Relaxed structures: P21/c La2Si2O7(011) on P-4m2 AlInP2(112) [zincblende (110)]

1 cell of La2Si2O7(011) on 2 of AlInP2(112), with [100] along [1-10]; the film is strained by +4.3% and +1.6% in the plane and −2.2% along its normal. The learned potential PET-MAD placed the film on the substrate, for up to three pairs of terminations. DFT then relaxed up to 6 Å on each side of the interface, with the rest of the substrate held and the rest of the film rigid, and the same atoms of each slab alone.

The interface (18 Al, 18 In, 24 La, 84 O, 36 P and 24 Si atoms), relaxed in r2SCAN+rVV10:
204
Lattice="5.6563 0 0 0 16.0433 0 0 0 51.84" pbc="T T F"
P 4.181 5.844 6.639
P 4.181 13.866 6.639
P 3.98 2.04 6.801
P 3.98 10.062 6.801
In 5.264 7.989 7.318
In 5.264 16.011 7.318
Al 5.234 3.911 7.365
Al 5.234 11.933 7.365
P 1.394 3.85 8.841
In 2.826 5.938 8.815
P 1.394 11.872 8.841
In 2.826 13.959 8.815
Al 2.815 1.945 8.862
Al 2.815 9.967 8.862
P 1.422 0.022 9.033
P 1.422 8.043 9.033
P 4.225 1.855 10.816
P 4.225 9.877 10.816
Al 5.641 7.956 10.949
Al 5.641 15.978 10.949
In 5.631 3.963 10.958
P 4.2 6.053 10.986
In 5.631 11.985 10.958
P 4.2 14.075 10.986
P 1.414 7.875 12.84
P 1.414 15.897 12.84
In 2.828 1.949 12.93
Al 2.828 5.96 12.93
In 2.828 9.971 12.93
Al 2.828 13.982 12.93
P 1.414 4.045 13.02
P 1.414 12.067 13.02
P 4.242 5.881 14.845
P 4.242 13.903 14.845
Al 0 3.966 14.935
In 0 7.977 14.935
Al 0 11.988 14.935
In 0 15.998 14.935
P 4.242 2.051 15.025
P 4.242 10.073 15.025
Al 2.828 1.972 16.941
P 1.414 3.887 16.851
In 2.828 5.983 16.941
Al 2.828 9.993 16.941
P 1.414 11.908 16.851
In 2.828 14.004 16.941
P 1.414 0.057 17.031
P 1.414 8.079 17.031
P 4.241 1.893 18.84
P 4.26 9.893 18.806
Al 5.651 16.02 18.928
In 0.033 3.97 19.003
P 4.262 6.064 19.017
Al 0.015 7.974 18.976
In 0.01 11.995 18.961
P 4.258 14.096 19.021
P 1.442 15.922 20.837
In 2.841 2.001 20.947
Al 2.878 5.993 20.944
P 1.402 7.861 20.946
In 2.808 9.96 20.851
Al 2.855 14.007 20.935
P 1.452 12.107 21.052
P 1.443 4.104 21.152
In 5.37 15.978 22.651
P 4.389 10.073 22.771
Al 5.54 12.096 22.841
P 4.273 2.077 22.987
Al 5.53 4.025 22.976
P 4.026 5.856 22.96
In 5.503 7.843 23.009
P 4.04 13.912 22.977
O 0.69 11.99 24.467
O 0.316 3.946 24.76
La 2.378 10.101 24.827
La 2.875 3.864 25.009
O 0.674 8.345 25.039
O 2.322 1.826 25.49
O 3.856 11.843 25.605
La 2.553 13.947 25.771
O 3.782 8.733 25.929
Si 5.442 11.872 25.895
O 4.348 5.446 26.14
O 1.558 5.656 26.104
Si 0.174 4.84 26.167
Si 5.366 8.815 26.286
O 3.896 15.785 26.307
O 0.242 10.391 26.482
Si 2.667 0.761 26.628
O 0.422 13.05 26.77
O 1.409 15.777 26.874
La 2.999 6.883 27.494
O 0.23 4.048 27.633
O 5.501 8.007 27.667
O 3.401 13.589 27.854
O 3.003 1.665 27.956
La 5.551 14.802 28.388
O 2.754 11.223 28.874
Si 0.234 4.878 29.06
O 1.457 5.961 29.106
O 2.42 8.557 29.05
Si 2.959 12.818 29.192
O 4.48 5.699 29.314
Si 2.958 1.233 29.509
Si 2.72 9.926 29.84
O 1.599 13.457 29.83
O 4.193 0.186 29.864
O 1.575 0.485 29.923
La 0.091 7.971 30.034
O 4.229 13.091 30.198
O 0.6 3.968 30.348
O 3.294 2.516 30.425
O 4.097 9.753 30.684
O 1.474 10.006 30.924
La 2.827 4.837 31.106
La 5.626 1.909 31.232
La 2.907 14.867 31.587
La 0.049 11.938 31.715
O 1.403 6.763 31.896
O 4.436 7.019 32.132
O 5.247 14.258 32.389
O 2.275 12.807 32.473
O 4.303 3.684 32.621
La 2.787 8.799 32.788
O 1.303 0.248 32.896
O 4.322 0.532 32.999
O 1.253 3.311 33.022
Si 0.161 6.857 33.001
Si 5.571 15.534 33.322
O 4.111 11.058 33.403
Si 5.538 3.954 33.653
Si 2.722 11.872 33.711
O 0.106 5.539 33.947
O 0.543 8.175 33.851
O 1.472 10.832 33.864
La 2.849 2.029 34.41
O 3.454 8.657 34.949
O 5.59 15.114 34.886
O 5.043 3.192 34.989
O 2.919 12.775 35.047
La 5.653 9.818 35.523
O 2.738 6.309 35.991
O 1.37 1.021 36.074
O 2.3 3.674 36.077
Si 0.124 16.017 36.224
Si 2.962 7.894 36.284
O 4.389 0.786 36.53
Si 2.934 12.355 36.612
Si 2.685 4.987 36.933
O 1.59 8.534 36.915
O 4.18 11.309 36.935
O 1.544 11.602 37.039
La 0.061 3.044 37.15
O 4.199 8.164 37.314
O 3.264 13.633 37.541
O 0.57 15.085 37.464
O 4.067 4.826 37.8
O 1.444 5.079 38.04
La 2.797 15.954 38.222
La 5.596 13.025 38.348
La 2.877 9.94 38.703
La 0.019 7.011 38.831
O 1.373 1.837 39.012
O 4.406 2.092 39.248
O 5.217 9.331 39.505
O 2.245 7.88 39.589
O 4.273 14.801 39.737
La 2.756 3.872 39.904
O 1.273 11.364 40.012
Si 0.131 1.93 40.117
O 4.292 11.649 40.115
O 1.223 14.428 40.138
Si 5.542 10.608 40.441
O 4.054 6.129 40.554
Si 5.522 15.091 40.745
Si 2.657 6.948 40.842
O 0.465 3.294 40.897
O 1.426 5.872 40.895
O 0.092 0.631 41.063
La 2.886 13.017 41.643
O 5.507 10.192 42.002
O 5.048 14.403 42.123
O 3.291 3.756 42.17
O 2.737 7.827 42.208
La 5.543 4.947 42.546
O 2.765 1.295 43.019
O 1.26 12.14 43.198
Si 5.637 11.13 43.341
O 2.342 14.688 43.253
Si 2.764 2.893 43.421
O 4.389 12.16 43.513
Si 2.725 7.209 43.745
O 4.078 6.282 43.821
O 1.228 3.235 43.897
Si 2.756 0.001 44.026
O 1.249 6.553 43.959
La 0.152 14.062 44.143
O 3.848 3.072 44.628
O 0.114 10.094 44.57
O 4.229 15.989 44.741
O 3.047 8.322 44.87
La 5.329 8.047 45.008
O 1.505 0.186 45.083
La 5.582 1.842 45.206

The strained slab of P21/c La2Si2O7(011) alone (24 La, 84 O and 24 Si atoms), relaxed in r2SCAN+rVV10:
132
Lattice="5.6563 0 0 0 16.0433 0 0 0 33.6" pbc="T T F"
La 2.607 3.793 6.635
O 0.311 3.461 6.817
O 1.468 11.725 6.776
O 2.896 1.715 7.093
O 4.344 12.118 7.056
O 4.304 8.707 7.352
La 2.709 13.914 7.487
O 4.211 5.239 7.746
Si 0.148 11.928 7.713
O 1.389 5.481 7.851
O 1.453 8.488 7.851
Si 0.027 4.568 7.956
La 2.888 10.364 8.082
Si 5.609 8.86 8.292
O 4.185 15.733 8.265
Si 2.95 0.744 8.376
O 1.645 15.803 8.5
O 0.03 10.528 8.645
O 0.636 13.179 8.62
La 2.922 6.822 9.088
O 0.042 4.001 9.51
O 3.49 13.396 9.521
O 5.135 8.099 9.642
O 3.024 1.69 9.71
La 0.018 14.916 10.072
O 2.775 11.204 10.622
O 2.372 8.648 10.667
O 1.405 5.979 10.811
Si 0.178 4.891 10.866
Si 3.009 12.824 10.938
O 4.438 5.709 11.166
Si 2.971 1.236 11.266
O 4.197 0.177 11.608
Si 2.724 9.899 11.613
O 1.664 13.491 11.552
O 1.584 0.479 11.695
La 0.1 7.964 11.806
O 4.238 13.085 11.97
O 0.609 3.962 12.12
O 3.303 2.509 12.197
O 4.106 9.746 12.456
O 1.483 9.999 12.696
La 2.836 4.83 12.878
La 5.635 1.902 13.004
La 2.916 14.86 13.359
La 0.058 11.932 13.487
O 1.413 6.757 13.668
O 4.445 7.012 13.904
O 2.284 12.8 14.245
O 5.256 14.251 14.161
O 4.312 3.677 14.393
La 2.796 8.792 14.56
O 1.312 0.241 14.668
O 4.332 0.526 14.771
O 1.262 3.304 14.794
Si 0.17 6.85 14.773
Si 5.58 15.528 15.094
O 4.12 11.051 15.175
Si 5.547 3.947 15.425
Si 2.731 11.866 15.483
O 0.552 8.168 15.623
O 1.481 10.825 15.636
O 0.116 5.532 15.719
La 2.859 2.023 16.182
O 3.463 8.651 16.721
O 5.599 15.107 16.659
O 5.053 3.185 16.761
O 2.928 12.768 16.819
La 0.005 9.811 17.295
O 1.379 1.014 17.846
O 2.309 3.667 17.85
O 2.747 6.302 17.763
Si 0.133 16.011 17.996
Si 2.971 7.887 18.056
O 4.399 0.779 18.302
Si 2.943 12.348 18.384
Si 2.694 4.981 18.705
O 1.599 8.527 18.687
O 4.189 11.303 18.707
O 1.554 11.595 18.811
La 0.07 3.037 18.922
O 4.208 8.158 19.087
O 0.579 15.078 19.236
O 3.273 13.626 19.313
O 4.076 4.819 19.572
O 1.453 5.072 19.812
La 2.806 15.947 19.994
La 5.605 13.018 20.12
La 2.886 9.933 20.475
La 0.028 7.005 20.603
O 1.383 1.83 20.784
O 4.415 2.085 21.02
O 5.226 9.324 21.277
O 2.254 7.873 21.361
O 4.282 14.794 21.509
La 2.766 3.865 21.676
O 1.282 11.357 21.785
Si 0.14 1.923 21.89
O 4.301 11.642 21.887
O 1.232 14.421 21.91
Si 5.551 10.602 22.213
O 4.063 6.122 22.326
Si 5.531 15.084 22.517
Si 2.666 6.942 22.614
O 0.474 3.287 22.669
O 1.435 5.865 22.667
O 0.101 0.624 22.835
La 2.895 13.011 23.415
O 5.516 10.185 23.775
O 3.3 3.749 23.942
O 5.057 14.397 23.895
O 2.746 7.82 23.981
La 5.552 4.94 24.318
O 2.774 1.288 24.791
O 1.269 12.133 24.97
O 2.352 14.681 25.026
Si 5.646 11.123 25.113
Si 2.773 2.886 25.193
O 4.399 12.153 25.285
Si 2.734 7.202 25.517
O 4.087 6.275 25.593
O 1.237 3.228 25.669
O 1.258 6.546 25.731
Si 2.765 16.037 25.798
La 0.162 14.055 25.916
O 0.123 10.087 26.342
O 3.857 3.066 26.4
O 4.239 15.982 26.513
O 3.056 8.315 26.642
La 5.338 8.041 26.781
O 1.514 0.179 26.855
La 5.591 1.835 26.978
